Relaxed crystal structures

BaRu6O12 (I4/m), relaxed in r2SCAN:
{"group": "I4/m", "cell": {"a": 9.883, "c": 9.455}, "sites": [["Ba", "4e", 0, 0, 0.2099], ["Ru", "8h", 0.353, 0.1697, 0], ["Ru", "16i", 0.3533, 0.1684, 0.3341], ["O", "8h", 0.1475, 0.1956, 0], ["O", "16i", 0.1501, 0.1985, 0.3326], ["O", "8h", 0.5458, 0.1581, 0], ["O", "16i", 0.5466, 0.1597, 0.3331]]}

Sb2TeO8 (P-1), no spin, relaxed in r2SCAN:
{"group": "P-1", "cell": {"a": 5.023, "b": 5.072, "c": 5.098, "alpha": 95.1, "beta": 94.04, "gamma": 92.81}, "sites": [["Sb", "1a", 0, 0, 0], ["Sb", "1g", 0, 0.5, 0.5], ["Te", "1e", 0.5, 0.5, 0], ["O", "2i", 0.1152, 0.172, 0.348], ["O", "2i", 0.1782, 0.6638, 0.1681], ["O", "2i", 0.3239, 0.1632, 0.8839], ["O", "2i", 0.3527, 0.6177, 0.6854]]}

Sb2TeO8 (P21/c), no spin, relaxed in r2SCAN:
{"group": "P2_1/c", "cell": {"a": 9.777, "b": 4.847, "c": 5.353, "beta": 94.98}, "sites": [["Te", "2a", 0, 0, 0], ["Sb", "4e", 0.3579, 0.0108, 0.1352], ["O", "4e", 0.181, 0.8461, 0.0473], ["O", "4e", 0.3163, 0.1563, 0.4475], ["O", "4e", 0.5614, 0.1682, 0.1611], ["O", "4e", 0.0557, 0.1892, 0.7072]]}

Ru2O5 (C2/c), relaxed in r2SCAN+U:
{"group": "C2/c", "cell": {"a": 12.268, "b": 4.722, "c": 5.274, "beta": 102.56}, "sites": [["Ru", "8f", 0.1406, 0.2572, 0.2834], ["O", "4e", 0, 0.0873, 0.25], ["O", "8f", 0.1013, 0.4275, 0.9591], ["O", "8f", 0.2988, 0.4153, 0.369]]}

Ru2O5 (Pnma), relaxed in r2SCAN:
{"group": "Pnma", "cell": {"a": 5.289, "b": 12.034, "c": 4.686}, "sites": [["Ru", "8d", 0.8383, 0.1091, 0.0054], ["O", "4c", 0.8627, 0.25, 0.8307], ["O", "8d", 0.545, 0.1487, 0.1894], ["O", "8d", 0.8455, 0.9519, 0.1731]]}

Ru2O5 (Cmmm), relaxed in r2SCAN:
{"group": "Cmmm", "cell": {"a": 12.205, "b": 3.925, "c": 3.681}, "sites": [["Ru", "4g", 0.1519, 0, 0], ["O", "2a", 0, 0, 0], ["O", "4g", 0.3151, 0, 0], ["O", "4h", 0.1536, 0, 0.5]]}

Ru2O5 (Pbam), relaxed in r2SCAN:
{"group": "Pbam", "cell": {"a": 6.094, "b": 7.162, "c": 3.677}, "sites": [["Ru", "4g", 0.2248, 0.1013, 0], ["O", "2c", 0.5, 0, 0], ["O", "4g", 0.9001, 0.1512, 0], ["O", "4h", 0.2167, 0.1133, 0.5]]}

RuO3 (Pm-3m), relaxed in r2SCAN:
{"group": "Pm-3m", "cell": {"a": 3.714}, "sites": [["Ru", "1a", 0, 0, 0], ["O", "3d", 0.5, 0, 0]]}

Ru3O8 (P21/c), relaxed in r2SCAN:
{"group": "P2_1/c", "cell": {"a": 9.669, "b": 4.75, "c": 5.223, "beta": 99.66}, "sites": [["Ru", "2a", 0, 0, 0], ["Ru", "4e", 0.3617, 0.0045, 0.1217], ["O", "4e", 0.1865, 0.8464, 0.0332], ["O", "4e", 0.3165, 0.1838, 0.4067], ["O", "4e", 0.5625, 0.1684, 0.1772], ["O", "4e", 0.0507, 0.1844, 0.3177]]}

Ru2O5 (Pbcm), relaxed in r2SCAN:
{"group": "Pbcm", "cell": {"a": 4.699, "b": 5.273, "c": 23.98}, "sites": [["Ru", "8e", 0.2557, 0.2118, 0.07], ["Ru", "8e", 0.2445, 0.5376, 0.1792], ["O", "4c", 0.0856, 0.25, 0], ["O", "4d", 0.4175, 0.512, 0.25], ["O", "8e", 0.4334, 0.9138, 0.0506], ["O", "8e", 0.4207, 0.2191, 0.1489], ["O", "8e", 0.0805, 0.5318, 0.1003], ["O", "8e", 0.0621, 0.8324, 0.199]]}
